Relaxed surfaces of AlMgZn2N3 (P2/m)

Miller indices refer to the conventional cell with roughly a = 5.8 Å, b = 3.3 Å, c = 8.5 Å, beta = 103.0°. A slab's termination, or an adsorbate's site, needn't be the most stable one. Unless it was free, the lattice is the bulk crystal's, which may come from another functional.

A (001) slab (4 Al, 4 Mg, 12 N and 8 Zn atoms), relaxed in r2SCAN:
28
Lattice="3.3048 0 0 0 5.8789 0 0 0 28.969" pbc="T T F"
Mg 1.652 3.923 7.212
N 1.652 0.115 7.454
Al 0 1.034 7.469
N 0 2.846 7.505
Zn 0 3.011 9.482
Zn 1.652 5.794 9.468
N 0 0.951 10.309
N 1.652 3.925 10.512
Zn 1.652 1.873 11.281
Zn 0 4.979 11.372
N 1.652 1.834 13.274
Mg 1.652 3.87 13.356
N 0 5.016 13.364
Al 0 0.978 13.647
Al 0 4.901 15.322
N 0 0.863 15.605
Mg 1.652 2.009 15.613
N 1.652 4.045 15.695
Zn 0 0.9 17.597
Zn 1.652 4.006 17.688
N 1.652 1.954 18.457
N 0 4.928 18.66
Zn 1.652 0.084 19.501
Zn 0 2.868 19.487
N 0 3.033 21.464
Al 0 4.845 21.5
N 1.652 5.764 21.515
Mg 1.652 1.955 21.757

A (11-2) slab (10 Al, 10 Mg, 30 N and 20 Zn atoms), relaxed in r2SCAN with the first 22 atoms held:
70
Lattice="6.7441 0 0 1.7981 9.4793 0 0 0 26.658" pbc="T T F"
Al 4.354 2.429 11.686
Mg 0.956 2.218 11.793
Zn 4.483 9.443 12.047
Zn 7.779 9.423 12.009
Zn 2.706 7.333 12.128
Zn 6.155 7.353 12.166
Mg 4.435 5.079 12.381
Al 1.037 4.868 12.488
N 2.635 5.574 13.115
N 6.21 5.664 13.195
N 2.785 9.118 13.329
N 6.157 9.118 13.329
N 4.305 3.092 13.463
N 1.137 3.182 13.543
Al 2.735 3.888 14.17
Mg 6.081 3.678 14.277
Zn 1.065 1.423 14.53
Zn 4.361 1.403 14.492
Zn 4.535 8.813 14.649
Zn 7.831 8.793 14.612
Mg 2.815 6.538 14.865
Al 6.162 6.327 14.972
Zn 5.885 4.66 7.461
Zn 2.752 4.56 7.607
Mg 0.893 1.895 7.691
N 5.868 2.849 7.733
Al 4.321 1.939 7.972
N 2.685 2.784 8.116
Zn 2.654 7.9 8.121
Zn 6.141 7.905 8.163
N 2.729 6.143 8.424
N 4.404 0.219 8.518
N 6.082 6.134 8.476
N 0.798 0.16 8.586
Mg 2.591 0.076 9.608
Al 5.981 0.094 9.622
Zn 4.371 6.138 9.713
Zn 7.797 6.119 9.721
Mg 6.075 3.489 9.869
Al 2.637 3.362 10.046
N 4.271 4.077 10.583
N 1.079 4.233 10.678
N 7.76 7.9 10.706
N 5.909 1.593 10.908
N 2.761 1.681 10.986
N 4.423 7.669 10.997
N 6.093 1.087 15.661
N 7.754 7.075 15.672
N 4.606 7.163 15.75
N 2.756 0.856 15.952
N 2.693 4.524 15.98
N 6.245 4.68 16.075
Al 1.135 5.395 16.612
Mg 4.441 5.268 16.789
Zn 2.718 2.637 16.937
Zn 6.144 2.618 16.945
Al 4.534 8.662 17.036
Mg 7.924 8.68 17.05
N 6.111 8.538 18.14
N 2.973 8.597 18.072
N 1.042 2.613 18.234
N 4.433 2.622 18.182
Zn 1.118 0.856 18.537
Zn 4.374 0.851 18.496
N 7.83 5.972 18.542
Al 6.195 6.817 18.686
N 4.648 5.908 18.925
Mg 2.879 6.861 18.967
Zn 1.019 4.196 19.051
Zn 4.631 4.096 19.197

A (001) slab (6 Al, 6 Mg, 18 N and 12 Zn atoms), relaxed in r2SCAN with the first 16 atoms held:
42
Lattice="3.3048 0 0 0 5.8789 0 0 0 37.142" pbc="T T F"
Al 0 0.974 13.636
Al 0 4.905 15.333
N 0 0.859 15.624
Mg 1.652 1.995 15.569
N 1.652 4.032 15.661
Zn 0 0.941 17.641
Zn 1.652 3.968 17.639
N 1.652 1.96 18.571
N 0 4.9 18.571
Zn 0 2.979 19.501
Zn 1.652 5.831 19.503
N 0 3.061 21.518
N 1.652 5.767 21.481
Mg 1.652 1.925 21.573
Al 0 4.894 21.809
Al 0 2.947 23.506
Mg 1.652 3.924 7.21
N 1.652 0.116 7.455
Al 0 1.035 7.469
N 0 2.847 7.503
Zn 0 3.013 9.479
Zn 1.652 5.793 9.467
N 0 0.953 10.308
N 1.652 3.925 10.51
Zn 1.652 1.874 11.279
Zn 0 4.978 11.372
N 1.652 1.833 13.274
Mg 1.652 3.875 13.368
N 0 5.02 13.362
Mg 1.652 0.046 23.774
N 0 4.78 23.78
N 1.652 2.087 23.868
Zn 0 4.821 25.77
Zn 1.652 2.046 25.863
N 1.652 5.875 26.632
N 0 2.967 26.834
Zn 0 0.907 27.663
Zn 1.652 4.006 27.675
N 0 1.074 29.639
Al 0 2.886 29.673
N 1.652 3.804 29.687
Mg 1.652 5.875 29.932
